Relaxed structures: Ti3Ru4Al

The outermost plane of Al on both faces of a (100) film of Ti3Ru4Al was replaced by Ga, Ag or Ir. The film has 32 atoms in its cell. They relaxed, at the in-plane lattice that an earlier step gave it.

A (100) film of Ti3Ru4Al, about 9 Å thick ({110} on the underlying cubic axes), relaxed in PBEsol:
32
Lattice="12.1204 0 0 0 4.2805 0 0 0 19.4208" pbc="T T F"
Al 0 2.14 6.492
Ti 2.968 2.14 6.503
Ti 9.153 2.14 6.503
Ru 1.487 0 6.621
Ru 4.525 0 6.583
Ru 7.595 0 6.583
Ru 10.634 0 6.621
Ti 6.06 2.14 6.618
Ti 0 0 8.633
Ti 3.065 0 8.607
Ti 9.055 0 8.607
Ru 4.524 2.14 8.622
Ru 7.596 2.14 8.622
Al 6.06 0 8.652
Ru 1.532 2.14 8.659
Ru 10.588 2.14 8.659
Ru 1.536 0 10.799
Ru 4.528 0 10.762
Ru 7.592 0 10.762
Ru 10.585 0 10.799
Al 0 2.14 10.769
Ti 2.995 2.14 10.814
Ti 6.06 2.14 10.788
Ti 9.125 2.14 10.814
Ti 0 0 12.803
Ru 1.535 2.14 12.837
Ru 4.573 2.14 12.8
Ru 7.547 2.14 12.8
Ru 10.585 2.14 12.837
Ti 3.093 0 12.918
Al 6.06 0 12.928
Ti 9.028 0 12.918

A (100) film of Ti3Ru4Al, about 9 Å thick ({110} on the underlying cubic axes), relaxed in r2SCAN:
32
Lattice="12.1204 0 0 0 4.2805 0 0 0 19.4208" pbc="T T F"
Al 0 2.14 6.482
Ti 2.962 2.14 6.467
Ti 9.159 2.14 6.467
Ru 1.482 0 6.585
Ru 4.528 0 6.551
Ru 7.592 0 6.551
Ru 10.638 0 6.585
Ti 6.06 2.14 6.587
Ti 0 0 8.627
Ti 3.071 0 8.597
Al 6.06 0 8.642
Ti 9.049 0 8.597
Ru 1.53 2.14 8.649
Ru 4.528 2.14 8.612
Ru 7.593 2.14 8.612
Ru 10.59 2.14 8.649
Ru 1.532 0 10.809
Ru 4.53 0 10.772
Ru 7.59 0 10.772
Ru 10.588 0 10.809
Al 0 2.14 10.778
Ti 2.989 2.14 10.824
Ti 6.06 2.14 10.793
Ti 9.131 2.14 10.824
Ti 0 0 12.834
Ru 4.578 2.14 12.836
Ru 7.542 2.14 12.836
Al 6.06 0 12.939
Ru 1.532 2.14 12.87
Ru 10.588 2.14 12.87
Ti 3.099 0 12.954
Ti 9.022 0 12.954

A (100) film of Ti3Ru4Al, about 9 Å thick ({110} on the underlying cubic axes), with Ga for the outermost Al, relaxed in PBEsol:
32
Lattice="12.1204 0 0 0 4.2805 0 0 0 19.4383" pbc="T T F"
Ga 0 2.14 6.43
Ti 2.944 2.14 6.509
Ti 9.176 2.14 6.509
Ru 1.473 0 6.648
Ru 4.517 0 6.587
Ru 7.603 0 6.587
Ru 10.647 0 6.648
Ti 6.06 2.14 6.623
Ti 3.066 0 8.618
Ti 9.054 0 8.618
Ru 4.523 2.14 8.623
Ru 7.598 2.14 8.623
Ti 0 0 8.657
Al 6.06 0 8.651
Ru 1.532 2.14 8.674
Ru 10.589 2.14 8.674
Ru 1.538 0 10.816
Ru 4.528 0 10.764
Ru 7.592 0 10.764
Ru 10.583 0 10.816
Al 0 2.14 10.787
Ti 2.994 2.14 10.821
Ti 6.06 2.14 10.782
Ti 9.126 2.14 10.821
Ti 0 0 12.815
Ru 4.587 2.14 12.791
Ru 7.533 2.14 12.791
Ti 3.116 0 12.929
Ti 9.004 0 12.929
Ru 1.543 2.14 12.852
Ru 10.577 2.14 12.852
Ga 6.06 0 13.008

A (100) film of Ti3Ru4Al, about 9 Å thick ({110} on the underlying cubic axes), with Ga for the outermost Al, relaxed in r2SCAN:
32
Lattice="12.1204 0 0 0 4.2805 0 0 0 19.4383" pbc="T T F"
Ga 0 2.14 6.411
Ti 2.938 2.14 6.479
Ti 9.183 2.14 6.479
Ru 1.47 0 6.612
Ru 4.521 0 6.552
Ru 7.6 0 6.552
Ru 10.65 0 6.612
Ti 6.06 2.14 6.597
Ti 0 0 8.648
Ti 3.072 0 8.607
Al 6.06 0 8.64
Ti 9.048 0 8.607
Ru 4.526 2.14 8.615
Ru 7.595 2.14 8.615
Ru 1.529 2.14 8.665
Ru 10.591 2.14 8.665
Ru 1.534 0 10.824
Ru 4.531 0 10.773
Ru 7.59 0 10.773
Ru 10.586 0 10.824
Al 0 2.14 10.798
Ti 2.988 2.14 10.831
Ti 6.06 2.14 10.79
Ti 9.132 2.14 10.831
Ti 0 0 12.841
Ru 4.59 2.14 12.826
Ru 7.53 2.14 12.826
Ru 1.54 2.14 12.886
Ru 10.581 2.14 12.886
Ti 3.123 0 12.959
Ga 6.06 0 13.027
Ti 8.998 0 12.959

A (100) film of Ti3Ru4Al, about 9 Å thick ({110} on the underlying cubic axes), with Ag for the outermost Al, relaxed in PBEsol:
32
Lattice="12.1204 0 0 0 4.2805 0 0 0 19.4383" pbc="T T F"
Ag 0 2.14 6.121
Ti 2.982 2.14 6.516
Ti 9.138 2.14 6.516
Ru 4.521 0 6.59
Ru 7.599 0 6.59
Ti 6.06 2.14 6.611
Ru 1.53 0 6.683
Ru 10.59 0 6.683
Ti 0 0 8.647
Ti 3.068 0 8.634
Ti 9.053 0 8.634
Ru 4.535 2.14 8.619
Ru 7.585 2.14 8.619
Al 6.06 0 8.663
Ru 1.536 2.14 8.666
Ru 10.585 2.14 8.666
Ru 1.525 0 10.819
Ru 4.524 0 10.773
Ru 7.596 0 10.773
Ru 10.595 0 10.819
Al 0 2.14 10.775
Ti 2.993 2.14 10.805
Ti 6.06 2.14 10.791
Ti 9.128 2.14 10.805
Ti 0 0 12.827
Ru 1.539 2.14 12.848
Ru 4.53 2.14 12.755
Ru 7.591 2.14 12.755
Ru 10.581 2.14 12.848
Ti 3.078 0 12.923
Ti 9.042 0 12.923
Ag 6.06 0 13.317

A (100) film of Ti3Ru4Al, about 9 Å thick ({110} on the underlying cubic axes), with Ag for the outermost Al, relaxed in r2SCAN:
32
Lattice="12.1204 0 0 0 4.2805 0 0 0 19.4383" pbc="T T F"
Ag 0 2.14 5.984
Ti 2.968 2.14 6.494
Ti 9.153 2.14 6.494
Ru 1.513 0 6.644
Ru 4.524 0 6.554
Ru 7.597 0 6.554
Ru 10.607 0 6.644
Ti 6.06 2.14 6.583
Ti 0 0 8.645
Ti 3.069 0 8.623
Al 6.06 0 8.646
Ti 9.052 0 8.623
Ru 4.537 2.14 8.607
Ru 7.584 2.14 8.607
Ru 1.532 2.14 8.667
Ru 10.588 2.14 8.667
Ru 1.524 0 10.831
Ru 4.528 0 10.771
Ru 7.592 0 10.771
Ru 10.597 0 10.831
Al 0 2.14 10.793
Ti 2.991 2.14 10.815
Ti 6.06 2.14 10.793
Ti 9.129 2.14 10.815
Ru 4.547 2.14 12.794
Ru 7.574 2.14 12.794
Ti 0 0 12.856
Ti 3.092 0 12.944
Ti 9.028 0 12.944
Ru 1.536 2.14 12.884
Ru 10.584 2.14 12.884
Ag 6.06 0 13.454

A (100) film of Ti3Ru4Al, about 9 Å thick ({110} on the underlying cubic axes), with Ir for the outermost Al, relaxed in PBEsol:
32
Lattice="12.1204 0 0 0 4.2805 0 0 0 19.4383" pbc="T T F"
Ti 2.945 2.14 6.44
Ti 9.175 2.14 6.44
Ir 0 2.14 6.494
Ru 1.459 0 6.649
Ru 4.479 0 6.584
Ru 7.641 0 6.584
Ru 10.661 0 6.649
Ti 6.06 2.14 6.582
Ti 3.065 0 8.61
Al 6.06 0 8.629
Ti 9.055 0 8.61
Ru 4.523 2.14 8.616
Ru 7.598 2.14 8.616
Ti 0 0 8.699
Ru 1.538 2.14 8.653
Ru 10.582 2.14 8.653
Ti 6.06 2.14 10.739
Ru 1.538 0 10.822
Ru 4.522 0 10.786
Ru 7.598 0 10.786
Ru 10.583 0 10.822
Al 0 2.14 10.81
Ti 2.995 2.14 10.829
Ti 9.125 2.14 10.829
Ru 4.601 2.14 12.789
Ru 7.519 2.14 12.789
Ti 0 0 12.856
Ir 6.06 0 12.944
Ru 1.581 2.14 12.854
Ru 10.54 2.14 12.854
Ti 3.115 0 12.999
Ti 9.005 0 12.999

A (100) film of Ti3Ru4Al, about 9 Å thick ({110} on the underlying cubic axes), with Ir for the outermost Al, relaxed in r2SCAN:
32
Lattice="12.1204 0 0 0 4.2805 0 0 0 19.4383" pbc="T T F"
Ir 0 2.14 6.447
Ti 2.944 2.14 6.406
Ti 9.176 2.14 6.406
Ru 1.466 0 6.621
Ru 4.487 0 6.553
Ru 7.633 0 6.553
Ru 10.654 0 6.621
Ti 6.06 2.14 6.553
Ti 3.07 0 8.601
Al 6.06 0 8.621
Ti 9.05 0 8.601
Ru 1.534 2.14 8.64
Ru 4.526 2.14 8.609
Ru 7.594 2.14 8.609
Ru 10.586 2.14 8.64
Ti 0 0 8.692
Ti 6.06 2.14 10.747
Ru 1.534 0 10.829
Ru 4.526 0 10.798
Ru 7.594 0 10.798
Ru 10.587 0 10.829
Al 0 2.14 10.817
Ti 2.99 2.14 10.838
Ti 9.13 2.14 10.838
Ru 4.594 2.14 12.818
Ru 7.526 2.14 12.818
Ti 0 0 12.885
Ru 1.573 2.14 12.885
Ru 10.548 2.14 12.885
Ti 3.116 0 13.032
Ir 6.06 0 12.991
Ti 9.004 0 13.032
